Relaxed structures: Fm-3m LaH2(111) on R-3m Sb(0001)

9 cells of LaH2(111) on 7 of Sb(0001), with [01-1] along [41-50]; the film is strained by −4.4% and −4.4% in the plane and +2.1% along its normal. The learned potential PET-MAD placed the film on the substrate, for up to three pairs of terminations. DFT then relaxed up to 6 Å on each side of the interface, with the rest of the substrate held and the rest of the film rigid, and the same atoms of each slab alone.

The interface (72 H, 36 La and 56 Sb atoms), relaxed in r2SCAN+rVV10:
164
Lattice="-2.1648 11.2488 0 -8.6593 -7.4992 0 0 0 40.32" pbc="T T F"
Sb -8.659 -7.494 6.889
Sb -6.494 -3.744 6.889
Sb -8.659 0.005 6.889
Sb -4.329 0.005 6.889
Sb -6.494 3.755 6.889
Sb -2.164 3.755 6.889
Sb -4.329 7.504 6.889
Sb -8.656 -2.495 8.39
Sb -4.327 -2.495 8.39
Sb -6.492 1.255 8.39
Sb -2.162 1.255 8.39
Sb -8.656 5.004 8.39
Sb -4.327 5.004 8.39
Sb -2.162 8.754 8.39
Sb -8.654 -4.996 10.71
Sb -6.49 -1.246 10.71
Sb -2.16 -1.246 10.71
Sb -8.654 2.503 10.71
Sb -4.325 2.503 10.71
Sb -6.49 6.253 10.71
Sb -2.16 6.253 10.71
Sb -6.495 -3.75 12.2
Sb -8.659 0 12.2
Sb -4.33 0 12.2
Sb 0 0 12.2
Sb -6.495 3.75 12.2
Sb -2.165 3.75 12.2
Sb -4.33 7.499 12.2
Sb -8.659 -2.5 14.462
Sb -4.33 -2.5 14.462
Sb -6.495 1.25 14.462
Sb -2.165 1.25 14.462
Sb -8.659 5 14.462
Sb -4.33 5 14.462
Sb -2.165 8.749 14.462
Sb -2.168 -1.233 15.938
Sb -6.523 6.242 15.942
Sb -2.164 6.236 15.934
Sb -8.674 -5.003 16.007
Sb -6.452 -1.274 16.032
Sb -8.708 2.448 16.047
Sb -4.379 2.556 16.033
Sb -8.598 -0.044 18.009
Sb -4.312 0.055 18.023
Sb -6.53 3.726 18.027
Sb -4.324 7.491 18.154
Sb -6.446 -3.789 18.254
Sb -2.14 3.793 18.266
Sb -2.194 11.189 18.291
Sb -6.498 1.238 19.457
Sb -4.223 -2.343 19.611
Sb -4.538 5.023 19.628
Sb -2.08 8.511 19.637
Sb -8.518 -2.579 19.839
Sb -2.228 1.403 19.819
Sb -8.803 4.874 19.87
H -5.102 -0.444 21.925
H -8.637 0.863 21.919
H -5.736 3.272 21.908
H -2.831 5.799 21.919
H -6.538 7.025 21.894
H -3.62 9.62 21.901
La -4.329 7.479 22.312
La -8.656 -5.019 22.52
La -5.841 -2.548 22.48
La -10.087 2.56 22.47
La -3.544 3.685 22.473
La -9.37 -1.208 22.603
La -2.941 -0.035 22.596
La -7.162 4.941 22.602
La -6.49 1.233 22.664
H -6.461 -4.61 23.396
H -7.962 -2.952 23.384
H -3.655 -2.166 23.374
H -0.743 0.375 23.394
H -2.137 2.049 23.363
H -1.449 4.177 23.394
H -9.378 4.594 23.39
H -4.961 5.397 23.38
H -2.201 7.977 23.378
H -7.189 -0.843 23.474
H -4.344 1.666 23.473
H -7.94 2.873 23.472
H -4.323 7.484 24.777
H -8.655 -5.014 24.888
H -5.771 -2.522 24.887
H -10.106 2.491 24.885
H -3.593 3.737 24.885
H -9.389 -1.262 24.964
H -2.878 -0.024 24.957
H -6.491 1.234 25.042
H -7.204 4.991 24.962
La -3.609 -2.115 25.827
La -5.029 5.407 25.829
La -2.172 7.916 25.83
La -6.481 -4.594 25.879
La -7.201 -0.847 25.884
La -0.717 0.395 25.879
La -4.332 1.662 25.883
La -7.937 2.891 25.884
La -1.445 4.156 25.88
H -7.934 -2.933 26.739
H -5.047 -0.433 26.739
H -8.655 0.817 26.739
H -2.161 2.067 26.739
H -5.769 3.317 26.739
H -9.377 4.567 26.739
H -2.882 5.817 26.739
H -6.491 7.066 26.739
H -3.604 9.566 26.739
H -6.491 -4.599 28.266
H -3.604 -2.099 28.266
H -7.212 -0.849 28.266
H -0.718 0.4 28.266
H -4.326 1.65 28.266
H -7.934 2.9 28.266
H -1.439 4.15 28.266
H -5.047 5.4 28.266
H -2.161 7.9 28.266
La -7.932 -2.931 29.176
La -5.045 -0.432 29.176
La -8.653 0.818 29.176
La -2.159 2.068 29.176
La -5.767 3.318 29.176
La -9.375 4.568 29.176
La -2.881 5.818 29.176
La -6.489 7.068 29.176
La -3.602 9.567 29.176
H -8.657 -5.015 30.115
H -5.77 -2.516 30.115
H -9.378 -1.266 30.115
H -2.884 -0.016 30.115
H -6.492 1.234 30.115
H -10.1 2.484 30.115
H -3.606 3.734 30.115
H -7.213 4.983 30.115
H -4.327 7.483 30.115
H -7.937 -2.938 31.602
H -5.05 -0.439 31.602
H -8.658 0.811 31.602
H -2.164 2.061 31.602
H -5.772 3.311 31.602
H -9.38 4.561 31.602
H -2.885 5.811 31.602
H -6.494 7.06 31.602
H -3.607 9.56 31.602
La -8.656 -5.017 32.448
La -5.769 -2.518 32.448
La -9.377 -1.268 32.448
La -2.883 -0.018 32.448
La -6.491 1.232 32.448
La -10.099 2.482 32.448
La -3.604 3.732 32.448
La -7.213 4.981 32.448
La -4.326 7.481 32.448
H -6.494 -4.601 33.452
H -3.608 -2.101 33.452
H -7.216 -0.851 33.452
H -0.721 0.399 33.452
H -4.33 1.649 33.452
H -7.938 2.899 33.452
H -1.443 4.148 33.452
H -5.051 5.398 33.452
H -2.165 7.898 33.452

The strained slab of Fm-3m LaH2(111) alone (72 H and 36 La atoms), relaxed in r2SCAN+rVV10:
108
Lattice="-2.1648 11.2488 0 -8.6593 -7.4992 0 0 0 25.6" pbc="T T F"
H -7.934 -2.93 6.853
H -5.048 -0.431 6.853
H -8.656 0.819 6.853
H -2.162 2.069 6.853
H -5.769 3.319 6.853
H -9.378 4.569 6.853
H -2.883 5.819 6.853
H -6.491 7.069 6.853
H -3.605 9.568 6.853
La -8.654 -5.016 7.857
La -5.768 -2.516 7.857
La -9.376 -1.267 7.857
La -2.881 -0.017 7.857
La -6.489 1.233 7.857
La -10.098 2.483 7.857
La -3.603 3.733 7.857
La -7.211 4.983 7.857
La -4.325 7.483 7.857
H -6.494 -4.599 8.703
H -3.608 -2.1 8.703
H -7.216 -0.85 8.703
H -0.721 0.4 8.703
H -4.329 1.65 8.703
H -7.937 2.9 8.703
H -1.443 4.15 8.703
H -5.051 5.4 8.703
H -2.164 7.899 8.703
H -8.653 -5.014 10.19
H -5.767 -2.515 10.19
H -9.375 -1.265 10.19
H -2.88 -0.015 10.19
H -6.488 1.235 10.19
H -10.096 2.485 10.19
H -3.602 3.735 10.19
H -7.21 4.985 10.19
H -4.324 7.484 10.19
La -6.486 -4.6 11.13
La -3.599 -2.1 11.13
La -7.207 -0.851 11.13
La -0.713 0.399 11.13
La -4.321 1.649 11.13
La -7.929 2.899 11.13
La -1.434 4.149 11.13
La -5.042 5.399 11.13
La -2.156 7.899 11.13
H -7.931 -2.933 12.034
H -5.044 -0.433 12.034
H -8.652 0.817 12.034
H -2.158 2.067 12.034
H -5.766 3.317 12.034
H -9.374 4.567 12.034
H -2.88 5.817 12.034
H -6.488 7.066 12.034
H -3.601 9.566 12.034
H -6.488 -4.599 13.561
H -3.601 -2.099 13.561
H -7.209 -0.849 13.561
H -0.715 0.4 13.561
H -4.323 1.65 13.561
H -7.931 2.9 13.561
H -1.436 4.15 13.561
H -5.044 5.4 13.561
H -2.158 7.9 13.561
La -7.929 -2.931 14.47
La -5.042 -0.432 14.47
La -8.65 0.818 14.47
La -2.156 2.068 14.47
La -5.764 3.318 14.47
La -9.372 4.568 14.47
La -2.878 5.818 14.47
La -6.486 7.068 14.47
La -3.599 9.567 14.47
H -8.654 -5.015 15.409
H -5.767 -2.516 15.409
H -9.375 -1.266 15.409
H -2.881 -0.016 15.409
H -6.489 1.234 15.409
H -10.097 2.484 15.409
H -3.603 3.734 15.409
H -7.21 4.983 15.409
H -4.324 7.483 15.409
H -7.934 -2.938 16.896
H -5.047 -0.439 16.896
H -8.655 0.811 16.896
H -2.161 2.061 16.896
H -5.769 3.311 16.896
H -9.377 4.561 16.896
H -2.882 5.811 16.896
H -6.49 7.06 16.896
H -3.604 9.56 16.896
La -8.653 -5.017 17.743
La -5.766 -2.518 17.743
La -9.374 -1.268 17.743
La -2.88 -0.018 17.743
La -6.488 1.232 17.743
La -10.096 2.482 17.743
La -3.602 3.732 17.743
La -7.21 4.982 17.743
La -4.323 7.481 17.743
H -6.491 -4.601 18.747
H -3.605 -2.101 18.747
H -7.213 -0.851 18.747
H -0.718 0.399 18.747
H -4.327 1.649 18.747
H -7.934 2.899 18.747
H -1.44 4.148 18.747
H -5.048 5.398 18.747
H -2.162 7.898 18.747
